Relaxed structures: F-43m ErAuSn(110) on Pnma Sb2S3(100)

4 cells of ErAuSn(110) on 3 of Sb2S3(100), with [1-11] along [010]; the film is strained by +3.8% and +0.5% in the plane and −1.8% along its normal. The learned potential PET-MAD placed the film on the substrate, for up to three pairs of terminations. DFT then relaxed up to 6 Å on each side of the interface, with the rest of the substrate held and the rest of the film rigid, and the same atoms of each slab alone.

The interface (40 Au, 40 Er, 72 S, 48 Sb and 40 Sn atoms), relaxed in r2SCAN+rVV10:
240
Lattice="-11.5166 0 0 -3.8389 -11.2201 0 0 0 60.48" pbc="T T F"
S -14.405 -9.139 7.718
S -10.566 -9.139 7.718
S -6.727 -9.139 7.718
Sb -12.484 -10.792 8.408
Sb -8.645 -10.792 8.408
Sb -4.806 -10.792 8.408
S -12.484 -6.275 8.459
S -8.645 -6.275 8.459
S -4.806 -6.275 8.459
S -10.561 -1.448 9.535
S -6.722 -1.448 9.535
S -2.883 -1.448 9.535
Sb -10.565 -7.391 9.646
Sb -6.726 -7.391 9.646
Sb -2.887 -7.391 9.646
Sb -12.48 -3.622 10.395
Sb -8.642 -3.622 10.395
Sb -4.803 -3.622 10.395
S -12.481 -9.914 10.678
S -8.642 -9.914 10.678
S -4.803 -9.914 10.678
S -10.562 -4.971 11.43
S -6.724 -4.971 11.43
S -2.885 -4.971 11.43
Sb -10.568 -0.419 11.771
Sb -6.729 -0.419 11.771
Sb -2.89 -0.419 11.771
S -8.643 -2.197 12.446
S -4.805 -2.197 12.446
S -0.966 -2.197 12.446
S -10.557 -7.751 13.448
S -6.718 -7.751 13.448
S -2.879 -7.751 13.448
Sb -12.476 -5.997 14.101
Sb -8.637 -5.997 14.101
Sb -4.799 -5.997 14.101
S -12.476 -10.539 14.373
S -8.637 -10.539 14.373
S -4.799 -10.539 14.373
S -10.557 -4.241 15.221
S -6.718 -4.241 15.221
S -2.879 -4.241 15.221
Sb -14.396 -9.272 15.466
Sb -10.557 -9.272 15.466
Sb -6.718 -9.272 15.466
Sb -8.637 -1.948 16.122
Sb -4.799 -1.948 16.122
Sb -0.96 -1.948 16.122
S -12.476 -6.979 16.366
S -8.637 -6.979 16.366
S -4.799 -6.979 16.366
S -10.557 -0.681 17.215
S -6.718 -0.681 17.215
S -2.879 -0.681 17.215
Sb -10.557 -5.224 17.487
Sb -6.718 -5.224 17.487
Sb -2.879 -5.224 17.487
S -12.476 -3.47 18.139
S -8.637 -3.47 18.139
S -4.799 -3.47 18.139
S -14.396 -9.08 19.17
S -10.557 -9.08 19.17
S -6.718 -9.08 19.17
Sb -12.476 -10.834 19.822
Sb -8.637 -10.834 19.822
Sb -4.799 -10.834 19.822
S -12.476 -6.291 20.094
S -8.637 -6.291 20.094
S -4.799 -6.291 20.094
S -10.557 -1.369 20.943
S -6.718 -1.369 20.943
S -2.879 -1.369 20.943
Sb -10.557 -7.558 21.188
Sb -6.718 -7.558 21.188
Sb -2.879 -7.558 21.188
Sb -12.476 -3.662 21.843
Sb -8.637 -3.662 21.843
Sb -4.799 -3.662 21.843
S -12.476 -9.851 22.088
S -8.637 -9.851 22.088
S -4.799 -9.851 22.088
S -10.557 -4.929 22.937
S -6.718 -4.929 22.937
S -2.879 -4.929 22.937
Sb -10.557 -0.387 23.208
Sb -6.718 -0.387 23.208
Sb -2.879 -0.387 23.208
S -8.637 -2.14 23.861
S -4.799 -2.14 23.861
S -0.96 -2.14 23.861
S -2.897 -8.085 24.761
S -10.546 -7.915 24.873
S -6.717 -7.625 25.01
Sb -12.545 -6.45 25.232
Sb -8.355 -5.648 25.639
Sb -4.83 -5.501 25.638
S -8.602 -10.658 26.061
S -4.955 -10.663 26.12
S -12.41 -10.761 26.165
S -10.81 -4.404 26.488
S -6.624 -4.088 26.515
S -2.888 -4.123 26.761
Sb -14.366 -9.257 26.907
Sb -10.555 -9.304 26.932
Sb -6.791 -9.147 26.924
Sb -10.441 -2.056 26.98
S -12.508 -7.138 27.685
S -4.687 -6.966 27.735
S -8.617 -6.705 27.926
Sb -1.381 -1.423 28.42
Sb -2.816 -5.647 28.626
Sb -10.384 -5.162 28.958
S -9.32 -2.852 29.066
Sb -4.73 -0.35 29.402
S -7.156 -0.478 29.51
Sb -6.645 -5.305 29.693
S -15.212 -11.205 29.809
S -8.69 -9.061 30.121
S -4.643 -3.568 30.109
S -1.149 -3.252 30.223
Sn -12.544 -7.649 31.54
Er -10.64 -2.022 31.465
Er -10.697 -10.157 31.584
Er -6.879 -7.713 31.721
Er -2.891 -4.8 31.711
Sn -8.598 -4.721 31.815
Sn -4.905 -10.277 31.87
Au -3.888 -7.589 31.897
Au -11.454 -5.018 31.917
Au -7.659 -10.639 31.969
Au -7.717 -1.979 32.005
Sn -4.991 -1.986 32.09
Au -11.486 -0.617 34.012
Sn -8.686 -9.088 34.116
Er -14.406 -9.033 34.055
Au -11.56 -9.019 34.115
Er -10.584 -6.322 34.119
Au -7.715 -6.284 34.087
Sn -4.861 -6.195 34.072
Au -3.804 -3.461 34.119
Sn -12.421 -3.422 34.065
Sn -8.691 -0.529 34.072
Er -6.753 -3.526 34.159
Er -2.804 -0.746 34.186
Er -10.58 -10.479 36.392
Au -7.696 -10.434 36.392
Sn -4.821 -10.431 36.391
Er -6.742 -7.674 36.392
Sn -12.499 -7.626 36.391
Au -3.857 -7.629 36.392
Er -2.903 -4.869 36.392
Au -11.534 -4.824 36.392
Sn -8.66 -4.821 36.391
Er -10.58 -2.064 36.392
Au -7.696 -2.019 36.392
Sn -4.821 -2.016 36.391
Er -14.419 -9.076 38.689
Au -11.534 -9.032 38.689
Sn -8.66 -9.028 38.689
Er -10.58 -6.272 38.689
Au -7.696 -6.227 38.689
Sn -4.821 -6.223 38.689
Er -6.742 -3.466 38.689
Sn -12.499 -3.418 38.689
Au -3.857 -3.422 38.689
Er -2.903 -0.661 38.689
Au -11.534 -0.617 38.689
Sn -8.66 -0.613 38.689
Er -10.58 -10.479 40.987
Au -7.696 -10.434 40.987
Sn -4.821 -10.431 40.986
Er -6.742 -7.674 40.987
Sn -12.499 -7.626 40.986
Au -3.857 -7.629 40.987
Er -2.903 -4.869 40.987
Au -11.534 -4.824 40.987
Sn -8.66 -4.821 40.986
Er -10.58 -2.064 40.987
Au -7.696 -2.019 40.987
Sn -4.821 -2.016 40.986
Er -14.419 -9.076 43.284
Au -11.534 -9.032 43.284
Sn -8.66 -9.028 43.284
Er -10.58 -6.272 43.284
Au -7.696 -6.227 43.284
Sn -4.821 -6.223 43.284
Er -6.742 -3.466 43.284
Sn -12.499 -3.418 43.284
Au -3.857 -3.422 43.284
Er -2.903 -0.661 43.284
Au -11.534 -0.617 43.284
Sn -8.66 -0.613 43.284
Er -10.58 -10.479 45.582
Au -7.696 -10.434 45.582
Sn -4.821 -10.431 45.581
Er -6.742 -7.674 45.582
Sn -12.499 -7.626 45.581
Au -3.857 -7.629 45.582
Er -2.903 -4.869 45.582
Au -11.534 -4.824 45.582
Sn -8.66 -4.821 45.581
Er -10.58 -2.064 45.582
Au -7.696 -2.019 45.582
Sn -4.821 -2.016 45.581
Er -14.419 -9.076 47.88
Au -11.534 -9.032 47.88
Sn -8.66 -9.028 47.879
Er -10.58 -6.272 47.88
Au -7.696 -6.227 47.88
Sn -4.821 -6.223 47.879
Er -6.742 -3.466 47.88
Sn -12.499 -3.418 47.879
Au -3.857 -3.422 47.88
Er -2.903 -0.661 47.88
Au -11.534 -0.617 47.88
Sn -8.66 -0.613 47.879
Er -10.593 -10.463 50.236
Au -7.709 -10.412 50.202
Sn -4.832 -10.405 50.234
Er -6.754 -7.658 50.236
Sn -12.51 -7.6 50.234
Au -3.87 -7.607 50.202
Er -2.916 -4.853 50.236
Au -11.547 -4.802 50.202
Sn -8.671 -4.795 50.234
Er -10.593 -2.048 50.236
Au -7.708 -1.997 50.202
Sn -4.832 -1.99 50.234
Er -14.436 -9.053 52.512
Au -11.477 -9.116 52.52
Au -7.638 -6.311 52.52
Er -10.597 -6.248 52.512
Au -3.799 -3.506 52.52
Er -6.759 -3.442 52.512
Au -11.477 -0.701 52.52
Er -2.92 -0.637 52.512
Sn -8.633 -9.02 52.709
Sn -4.794 -6.215 52.709
Sn -12.471 -3.41 52.709
Sn -8.633 -0.605 52.709

The strained slab of F-43m ErAuSn(110) alone (40 Au, 40 Er and 40 Sn atoms), relaxed in r2SCAN+rVV10:
120
Lattice="-11.5166 0 0 -3.8389 -11.2201 0 0 0 34.56" pbc="T T F"
Sn -4.706 -10.467 6.776
Sn -12.383 -7.662 6.776
Sn -8.544 -4.857 6.776
Sn -4.705 -2.052 6.776
Er -10.485 -10.494 7.01
Er -6.646 -7.689 7.01
Er -2.807 -4.884 7.01
Er -10.485 -2.079 7.01
Au -7.566 -10.487 7.079
Au -3.727 -7.682 7.079
Au -11.405 -4.877 7.079
Au -7.566 -2.072 7.079
Er -14.363 -9.112 9.236
Au -11.478 -9.063 9.249
Sn -8.615 -9.019 9.228
Er -10.524 -6.307 9.236
Au -7.639 -6.258 9.249
Sn -4.777 -6.214 9.228
Er -6.686 -3.502 9.236
Au -3.8 -3.453 9.249
Sn -12.454 -3.409 9.228
Er -2.847 -0.697 9.236
Au -11.478 -0.648 9.249
Sn -8.615 -0.604 9.228
Er -10.525 -10.492 11.537
Au -7.64 -10.447 11.537
Sn -4.766 -10.444 11.537
Er -6.686 -7.687 11.537
Sn -12.443 -7.639 11.537
Au -3.801 -7.642 11.537
Er -2.847 -4.882 11.537
Au -11.479 -4.837 11.537
Sn -8.604 -4.834 11.537
Er -10.525 -2.077 11.537
Au -7.64 -2.032 11.537
Sn -4.766 -2.029 11.537
Er -14.364 -9.089 13.835
Au -11.479 -9.045 13.835
Sn -8.604 -9.041 13.834
Er -10.525 -6.284 13.835
Au -7.64 -6.24 13.835
Sn -4.766 -6.236 13.834
Er -6.686 -3.479 13.835
Sn -12.443 -3.431 13.834
Au -3.801 -3.435 13.835
Er -2.847 -0.674 13.835
Au -11.479 -0.63 13.835
Sn -8.605 -0.626 13.834
Er -10.525 -10.492 16.132
Au -7.64 -10.447 16.132
Sn -4.766 -10.444 16.132
Er -6.686 -7.687 16.132
Sn -12.443 -7.639 16.132
Au -3.801 -7.642 16.132
Er -2.847 -4.882 16.132
Au -11.479 -4.837 16.132
Sn -8.604 -4.834 16.132
Er -10.525 -2.077 16.132
Au -7.64 -2.032 16.132
Sn -4.766 -2.029 16.132
Er -14.364 -9.089 18.43
Au -11.479 -9.045 18.43
Sn -8.604 -9.041 18.429
Er -10.525 -6.284 18.43
Au -7.64 -6.24 18.43
Sn -4.766 -6.236 18.429
Er -6.686 -3.479 18.43
Sn -12.443 -3.431 18.429
Au -3.801 -3.435 18.43
Er -2.847 -0.674 18.43
Au -11.479 -0.63 18.43
Sn -8.605 -0.626 18.429
Er -10.525 -10.492 20.727
Au -7.64 -10.447 20.727
Sn -4.766 -10.444 20.727
Er -6.686 -7.687 20.727
Sn -12.443 -7.639 20.727
Au -3.801 -7.642 20.727
Er -2.847 -4.882 20.727
Au -11.479 -4.837 20.727
Sn -8.604 -4.834 20.727
Er -10.525 -2.077 20.727
Au -7.64 -2.032 20.727
Sn -4.766 -2.029 20.727
Er -14.364 -9.089 23.025
Au -11.479 -9.045 23.025
Sn -8.604 -9.041 23.024
Er -10.525 -6.284 23.025
Au -7.64 -6.24 23.025
Sn -4.766 -6.236 23.024
Er -6.686 -3.479 23.025
Sn -12.443 -3.431 23.024
Au -3.801 -3.435 23.025
Er -2.847 -0.674 23.025
Au -11.479 -0.63 23.025
Sn -8.605 -0.626 23.024
Au -7.653 -10.425 25.347
Au -3.814 -7.62 25.347
Au -11.492 -4.815 25.347
Au -7.653 -2.01 25.347
Er -10.538 -10.476 25.382
Sn -4.777 -10.418 25.38
Er -6.699 -7.671 25.382
Sn -12.455 -7.613 25.38
Er -2.86 -4.866 25.382
Sn -8.616 -4.808 25.38
Er -10.538 -2.061 25.382
Sn -4.777 -2.003 25.38
Er -14.381 -9.065 27.658
Au -11.422 -9.129 27.665
Er -10.542 -6.26 27.658
Au -7.583 -6.324 27.665
Er -6.703 -3.455 27.658
Au -3.744 -3.519 27.665
Au -11.422 -0.714 27.665
Er -2.864 -0.65 27.658
Sn -8.577 -9.033 27.854
Sn -4.738 -6.228 27.854
Sn -12.416 -3.423 27.854
Sn -8.577 -0.618 27.854
